Relaxed structures from a DFT study of Ga on P's site at the perfect screw dislocation in InP (F-43m)

They can include metastable forms and reference structures, such as a clean host or a free molecule. Learned potentials proposed many of the starting structures, and made any amorphous part.

The defect in the perfect supercell (GaIn288P287, charge +1, net moment 3 μB), relaxed in r2SCAN:
576
Lattice="21.7031 -20.4618 0 21.7031 20.4618 0 0 0 16.707" pbc="T T T"
P 21.705 -17.902 0.001
In 24.118 -17.05 0.001
P 16.88 -14.49 0.001
P 24.114 -14.493 0.001
In 19.293 -13.638 0.001
In 26.525 -13.643 0.002
P 12.057 -11.082 0
P 19.291 -11.082 0.001
P 26.522 -11.085 0.001
In 14.469 -10.229 0.001
In 21.702 -10.23 0.001
In 28.932 -10.236 0.004
P 14.468 -7.672 0.001
P 21.701 -7.673 0
P 28.931 -7.677 0.001
In 9.647 -6.82 0.001
In 16.88 -6.82 0.001
In 24.111 -6.821 0.001
In 31.34 -6.833 0.013
P 9.647 -4.263 0.001
P 16.879 -4.263 0.001
P 24.11 -4.264 0
P 31.315 -4.27 0.009
P 38.609 -4.269 0.024
In 4.828 -3.41 0.001
In 12.058 -3.411 0.001
In 19.29 -3.411 0.001
In 26.517 -3.408 0
P 4.824 -0.853 0.001
P 12.057 -0.853 0.001
P 19.291 -0.853 0.001
P 26.522 -0.852 0.001
P 33.756 -0.819 0.009
P 41 -0.849 0.004
In 0.011 0.005 0.002
In 7.237 -0.001 0.001
In 14.469 -0.003 0.001
In 21.701 0 0.001
In 28.928 0.007 0.003
In 36.18 0.012 0.013
P 7.234 2.556 0.001
P 14.469 2.556 0.001
P 21.703 2.557 0.001
P 28.935 2.561 0.001
P 36.173 2.565 0.001
In 9.646 3.405 0.001
In 16.881 3.405 0.001
In 24.113 3.411 0.001
In 31.344 3.418 0
In 38.586 3.418 0.004
P 9.644 5.965 0.001
P 16.882 5.964 0.001
P 24.115 5.968 0.001
P 31.348 5.973 0
In 12.056 6.808 0.002
In 19.294 6.816 0.001
In 26.525 6.822 0.001
In 33.76 6.825 0.001
P 12.056 9.372 0.004
P 19.295 9.375 0.002
P 26.527 9.379 0.001
In 14.474 10.194 0.009
In 21.707 10.228 0.001
In 28.938 10.233 0.001
P 14.484 12.766 0.024
P 21.707 12.787 0.002
P 28.938 12.789 0.001
In 16.896 13.63 0
In 24.12 13.64 0.001
P 24.119 16.198 0.002
In 19.327 17.058 0.009
In 33.686 -3.358 0.123
In 20.501 -17.048 2.09
P 20.497 -14.492 2.089
P 27.731 -14.495 2.09
In 15.675 -13.636 2.09
In 22.909 -13.641 2.09
P 15.674 -11.081 2.089
P 22.907 -11.084 2.089
P 30.141 -11.087 2.09
In 10.852 -10.229 2.089
In 18.086 -10.229 2.089
In 25.317 -10.233 2.09
P 10.852 -7.672 2.089
P 18.085 -7.673 2.089
P 25.316 -7.675 2.089
P 32.551 -7.68 2.094
In 13.263 -6.82 2.089
In 20.495 -6.821 2.089
In 27.725 -6.825 2.092
In 34.958 -6.833 2.099
P 6.031 -4.263 2.089
P 13.263 -4.263 2.089
P 20.495 -4.263 2.089
P 27.716 -4.267 2.091
P 34.976 -4.27 2.117
In 8.443 -3.411 2.089
In 15.674 -3.411 2.089
In 22.904 -3.41 2.089
In 30.117 -3.403 2.111
In 37.386 -3.399 2.099
P 1.209 -0.852 2.091
P 8.441 -0.853 2.089
P 15.674 -0.853 2.089
P 22.907 -0.853 2.089
P 30.138 -0.849 2.09
P 37.382 -0.847 2.094
In 3.622 0.001 2.09
In 10.852 -0.002 2.089
In 18.085 -0.002 2.089
In 25.315 0.002 2.09
In 32.539 0.023 2.111
In 39.797 0.007 2.093
P 3.618 2.558 2.09
P 10.851 2.556 2.09
P 18.086 2.556 2.089
P 25.319 2.558 2.089
P 32.553 2.573 2.091
P 39.791 2.561 2.09
In 6.03 3.409 2.09
In 13.263 3.405 2.09
In 20.497 3.408 2.089
In 27.728 3.414 2.09
In 34.968 3.419 2.092
P 13.264 5.964 2.091
P 20.499 5.967 2.09
P 27.731 5.97 2.089
P 34.967 5.973 2.089
In 8.438 6.816 2.09
In 15.677 6.807 2.092
In 22.91 6.82 2.089
In 30.141 6.824 2.089
P 15.682 9.368 2.099
P 22.911 9.377 2.09
P 30.143 9.38 2.089
In 10.848 10.221 2.093
In 18.092 10.225 2.091
In 25.322 10.231 2.089
P 18.091 12.785 2.093
P 25.322 12.788 2.09
In 20.505 13.637 2.091
In 27.734 13.642 2.089
P 20.509 16.195 2.099
In 22.922 17.054 2.092
P 21.704 -17.903 4.178
In 24.117 -17.051 4.178
P 16.88 -14.491 4.178
P 24.114 -14.494 4.178
In 19.292 -13.639 4.178
In 26.525 -13.643 4.178
P 12.057 -11.081 4.177
P 19.291 -11.083 4.178
P 26.524 -11.085 4.178
In 14.469 -10.229 4.178
In 21.702 -10.231 4.178
In 28.934 -10.235 4.179
P 14.468 -7.672 4.177
P 21.701 -7.674 4.177
P 28.934 -7.676 4.178
In 9.647 -6.82 4.177
In 16.88 -6.82 4.177
In 24.11 -6.822 4.178
In 31.342 -6.825 4.182
P 9.647 -4.263 4.177
P 16.879 -4.263 4.177
P 24.108 -4.264 4.178
P 31.345 -4.265 4.18
P 38.589 -4.265 4.18
In 4.829 -3.41 4.178
In 12.058 -3.411 4.177
In 19.289 -3.411 4.177
In 26.515 -3.408 4.182
In 33.749 -3.402 4.2
P 4.825 -0.853 4.178
P 12.057 -0.853 4.178
P 19.291 -0.854 4.177
P 26.522 -0.852 4.178
P 40.998 -0.851 4.179
P 33.761 -0.848 4.18
In 0.005 0.003 4.179
In 7.237 -0.001 4.178
In 14.469 -0.003 4.177
In 21.7 0 4.177
In 28.929 0.006 4.181
In 36.174 0.008 4.182
P 7.235 2.557 4.178
P 14.469 2.556 4.178
P 21.703 2.557 4.177
P 28.936 2.561 4.178
P 36.173 2.562 4.178
In 9.646 3.407 4.178
In 16.881 3.405 4.178
In 24.112 3.411 4.177
In 31.343 3.42 4.182
In 38.586 3.415 4.179
P 9.645 5.966 4.178
P 16.883 5.963 4.18
P 24.115 5.968 4.177
P 31.348 5.974 4.178
In 12.056 6.814 4.179
In 19.294 6.817 4.178
In 26.525 6.822 4.177
In 33.761 6.825 4.178
P 12.057 9.374 4.179
P 19.295 9.376 4.179
P 26.527 9.379 4.177
In 14.468 10.224 4.181
In 21.707 10.228 4.178
In 28.938 10.233 4.177
P 14.472 12.784 4.18
P 21.706 12.787 4.179
P 28.939 12.789 4.177
In 16.884 13.639 4.179
In 24.119 13.64 4.178
P 24.12 16.198 4.18
In 19.298 17.054 4.181
In 20.5 -17.049 6.266
P 20.497 -14.493 6.266
P 27.731 -14.495 6.266
In 15.675 -13.638 6.266
In 22.909 -13.641 6.266
P 15.674 -11.082 6.266
P 22.907 -11.084 6.266
P 30.142 -11.086 6.266
In 10.852 -10.229 6.266
In 18.085 -10.23 6.266
In 25.318 -10.233 6.266
P 10.852 -7.672 6.266
P 18.085 -7.673 6.266
P 25.317 -7.675 6.266
P 32.554 -7.677 6.266
In 13.263 -6.82 6.266
In 20.495 -6.821 6.266
In 27.726 -6.823 6.266
In 34.964 -6.829 6.266
P 6.032 -4.263 6.266
P 13.263 -4.263 6.266
P 20.494 -4.264 6.266
P 27.727 -4.264 6.266
P 34.975 -4.269 6.267
In 8.443 -3.41 6.266
In 15.674 -3.411 6.266
In 22.902 -3.41 6.266
In 30.133 -3.407 6.266
In 37.384 -3.406 6.266
P 1.208 -0.852 6.266
P 8.441 -0.853 6.266
P 15.674 -0.854 6.266
P 22.907 -0.853 6.266
P 30.141 -0.851 6.266
P 37.38 -0.851 6.266
In 3.621 0.001 6.266
In 10.853 -0.002 6.266
In 18.085 -0.003 6.266
In 25.315 0.002 6.266
In 32.548 0.009 6.266
In 39.793 0.005 6.266
P 3.618 2.558 6.266
P 10.852 2.556 6.266
P 18.087 2.555 6.266
P 25.319 2.559 6.266
P 32.554 2.563 6.266
P 39.79 2.56 6.266
In 6.03 3.409 6.266
In 13.263 3.406 6.266
In 20.497 3.408 6.266
In 27.727 3.414 6.266
In 34.966 3.417 6.266
P 13.264 5.965 6.266
P 20.499 5.966 6.266
P 27.731 5.97 6.266
P 34.966 5.972 6.266
In 8.439 6.817 6.266
In 15.675 6.815 6.266
In 22.91 6.819 6.266
In 30.141 6.826 6.266
P 15.677 9.375 6.266
P 22.911 9.377 6.266
P 30.143 9.382 6.266
In 10.848 10.225 6.266
In 18.089 10.227 6.266
In 25.323 10.231 6.266
P 18.089 12.787 6.266
P 25.323 12.788 6.266
In 20.502 13.64 6.266
In 27.734 13.641 6.266
P 20.502 16.198 6.266
In 22.914 17.053 6.266
In 31.342 -6.825 8.35
In 26.515 -3.408 8.35
In 33.749 -3.402 8.334
In 36.174 0.008 8.35
P 21.704 -17.903 8.354
In 24.117 -17.051 8.354
P 16.88 -14.491 8.354
P 24.114 -14.494 8.354
In 19.292 -13.639 8.354
In 26.525 -13.643 8.354
P 12.057 -11.081 8.354
P 19.291 -11.083 8.354
P 26.524 -11.085 8.354
In 14.469 -10.229 8.354
In 21.702 -10.231 8.354
In 28.934 -10.235 8.353
P 14.468 -7.672 8.354
P 21.701 -7.674 8.354
P 28.934 -7.676 8.353
In 9.647 -6.82 8.354
In 16.88 -6.82 8.354
In 24.11 -6.822 8.354
P 9.647 -4.263 8.354
P 16.879 -4.263 8.354
P 24.108 -4.264 8.354
P 31.345 -4.265 8.352
P 38.589 -4.265 8.352
In 4.828 -3.41 8.354
In 12.058 -3.411 8.354
In 19.289 -3.411 8.355
P 4.825 -0.853 8.354
P 12.057 -0.853 8.354
P 19.291 -0.854 8.354
P 26.522 -0.852 8.354
P 40.998 -0.851 8.353
P 33.761 -0.848 8.352
In 0.005 0.003 8.353
In 7.237 -0.001 8.354
In 14.469 -0.003 8.354
In 21.701 0 8.354
In 28.929 0.006 8.351
P 7.235 2.557 8.354
P 14.469 2.556 8.354
P 21.703 2.557 8.354
P 28.936 2.561 8.354
P 36.173 2.562 8.353
In 9.646 3.407 8.354
In 16.881 3.405 8.354
In 24.113 3.411 8.354
In 31.343 3.42 8.35
In 38.586 3.415 8.353
P 9.645 5.966 8.354
P 16.883 5.964 8.352
P 24.115 5.968 8.354
P 31.348 5.974 8.354
In 12.056 6.814 8.353
In 19.294 6.817 8.354
In 26.525 6.822 8.354
In 33.761 6.825 8.354
P 12.057 9.374 8.353
P 19.295 9.376 8.353
P 26.527 9.379 8.354
In 14.468 10.224 8.351
In 21.707 10.228 8.354
In 28.938 10.233 8.355
P 14.472 12.784 8.352
P 21.706 12.787 8.353
P 28.939 12.789 8.354
In 16.884 13.639 8.353
In 24.119 13.64 8.354
P 24.12 16.198 8.352
In 19.298 17.055 8.351
In 20.501 -17.048 10.441
P 20.497 -14.492 10.442
P 27.731 -14.495 10.442
In 15.675 -13.637 10.441
In 22.909 -13.641 10.442
P 15.674 -11.081 10.442
P 22.907 -11.084 10.442
P 30.141 -11.087 10.442
In 10.852 -10.229 10.443
In 18.086 -10.229 10.442
In 25.317 -10.233 10.441
P 10.852 -7.672 10.443
P 18.085 -7.673 10.443
P 25.316 -7.675 10.442
P 32.551 -7.68 10.438
In 13.263 -6.82 10.443
In 20.495 -6.821 10.442
In 27.725 -6.825 10.44
In 34.958 -6.833 10.432
P 6.031 -4.263 10.442
P 13.263 -4.263 10.443
P 20.495 -4.263 10.443
P 27.717 -4.267 10.441
P 34.976 -4.27 10.417
In 8.442 -3.411 10.442
In 15.674 -3.411 10.443
In 22.904 -3.41 10.443
In 30.117 -3.404 10.422
In 37.386 -3.399 10.432
P 1.209 -0.852 10.441
P 8.441 -0.853 10.442
P 15.674 -0.853 10.443
P 22.907 -0.853 10.442
P 30.138 -0.849 10.442
P 37.382 -0.847 10.438
In 3.622 0.001 10.442
In 10.852 -0.002 10.442
In 18.085 -0.002 10.443
In 25.315 0.002 10.442
In 32.539 0.022 10.422
In 39.797 0.007 10.438
P 3.618 2.558 10.442
P 10.851 2.556 10.442
P 18.086 2.556 10.442
P 25.319 2.558 10.442
P 32.553 2.573 10.441
P 39.791 2.561 10.442
In 6.03 3.409 10.442
In 13.263 3.405 10.442
In 20.497 3.408 10.442
In 27.728 3.414 10.442
In 34.968 3.419 10.44
P 13.263 5.964 10.441
P 20.499 5.967 10.442
P 27.731 5.97 10.443
P 34.967 5.973 10.442
In 8.438 6.816 10.441
In 15.677 6.807 10.44
In 22.91 6.82 10.442
In 30.142 6.824 10.443
P 15.682 9.368 10.433
P 22.911 9.377 10.442
P 30.144 9.38 10.443
In 10.848 10.221 10.438
In 18.092 10.225 10.441
In 25.322 10.231 10.443
P 18.091 12.785 10.439
P 25.322 12.788 10.442
In 20.505 13.637 10.441
In 27.734 13.642 10.442
P 20.509 16.195 10.433
In 22.922 17.054 10.44
In 33.689 -3.359 12.413
P 21.705 -17.902 12.53
In 24.118 -17.05 12.53
P 16.881 -14.489 12.53
P 24.114 -14.493 12.531
In 19.293 -13.638 12.53
In 26.525 -13.643 12.53
P 12.057 -11.082 12.531
P 19.291 -11.082 12.531
P 26.522 -11.085 12.53
In 14.469 -10.229 12.531
In 21.702 -10.23 12.53
In 28.932 -10.236 12.528
P 14.468 -7.672 12.531
P 21.701 -7.673 12.531
P 28.931 -7.677 12.53
In 9.647 -6.82 12.531
In 16.88 -6.82 12.531
In 24.111 -6.821 12.531
In 31.34 -6.833 12.519
P 9.647 -4.263 12.531
P 16.879 -4.263 12.531
P 24.11 -4.264 12.531
P 31.317 -4.27 12.524
P 38.609 -4.27 12.507
In 4.828 -3.41 12.531
In 12.058 -3.411 12.531
In 19.29 -3.411 12.531
In 26.517 -3.408 12.531
P 4.824 -0.853 12.531
P 12.057 -0.853 12.531
P 19.291 -0.853 12.531
P 26.522 -0.852 12.531
P 33.756 -0.819 12.524
P 41 -0.849 12.528
In 0.011 0.005 12.53
In 7.237 -0.001 12.531
In 14.469 -0.003 12.531
In 21.701 0 12.531
In 28.928 0.007 12.529
In 36.18 0.013 12.519
P 7.234 2.556 12.531
P 14.469 2.556 12.531
P 21.703 2.557 12.531
P 28.935 2.561 12.531
P 36.173 2.565 12.53
In 9.646 3.405 12.53
In 16.881 3.405 12.531
In 24.113 3.411 12.531
In 31.344 3.418 12.532
In 38.586 3.418 12.528
P 9.644 5.965 12.53
P 16.882 5.964 12.53
P 24.115 5.968 12.531
P 31.348 5.972 12.531
In 12.056 6.808 12.53
In 19.294 6.816 12.53
In 26.525 6.822 12.531
In 33.76 6.825 12.531
P 12.056 9.372 12.528
P 19.295 9.375 12.53
P 26.527 9.379 12.531
In 14.474 10.194 12.523
In 21.707 10.228 12.531
In 28.938 10.233 12.531
P 14.484 12.766 12.508
P 21.707 12.787 12.53
P 28.938 12.789 12.531
In 16.896 13.629 12.532
In 24.12 13.64 12.53
P 24.118 16.198 12.53
In 19.327 17.058 12.523
In 20.507 -17.043 14.619
P 20.498 -14.489 14.619
P 27.728 -14.497 14.619
In 15.675 -13.637 14.619
In 22.911 -13.639 14.619
P 15.674 -11.082 14.619
P 22.908 -11.082 14.619
P 30.13 -11.093 14.619
In 10.852 -10.229 14.619
In 18.086 -10.229 14.619
In 25.318 -10.232 14.619
P 10.852 -7.672 14.619
P 18.085 -7.673 14.619
P 25.318 -7.674 14.619
P 32.527 -7.696 14.619
In 34.966 -6.977 14.619
In 13.263 -6.82 14.619
In 20.495 -6.821 14.619
In 27.726 -6.823 14.619
P 6.031 -4.263 14.619
P 13.263 -4.263 14.619
P 20.495 -4.263 14.619
P 27.725 -4.264 14.619
Ga 34.973 -4.269 14.626
In 8.443 -3.411 14.619
In 15.674 -3.411 14.619
In 22.904 -3.41 14.619
In 30.126 -3.399 14.619
In 37.524 -3.357 14.618
P 1.208 -0.852 14.619
P 8.441 -0.853 14.619
P 15.674 -0.853 14.619
P 22.907 -0.853 14.619
P 30.135 -0.847 14.619
P 37.389 -0.818 14.619
In 3.622 0 14.619
In 10.852 -0.002 14.619
In 18.085 -0.002 14.619
In 25.315 0.002 14.619
In 32.538 0.013 14.62
In 39.819 0.022 14.62
P 3.617 2.557 14.619
P 10.851 2.556 14.619
P 18.087 2.556 14.619
P 25.319 2.559 14.619
P 32.554 2.565 14.62
P 39.793 2.573 14.619
In 6.029 3.407 14.619
In 13.263 3.405 14.619
In 20.497 3.408 14.619
In 27.728 3.414 14.619
In 34.966 3.417 14.619
P 13.263 5.965 14.619
P 20.498 5.967 14.619
P 27.731 5.97 14.619
P 34.966 5.971 14.619
In 8.436 6.808 14.619
In 15.676 6.808 14.619
In 22.91 6.819 14.619
In 30.141 6.825 14.619
P 15.679 9.371 14.619
P 22.911 9.377 14.619
P 30.143 9.381 14.619
In 10.841 10.194 14.619
In 18.093 10.222 14.619
In 25.322 10.231 14.619
P 18.094 12.782 14.62
P 25.322 12.788 14.619
In 20.508 13.638 14.619
In 27.734 13.641 14.619
P 20.505 16.197 14.62
In 22.921 17.053 14.619
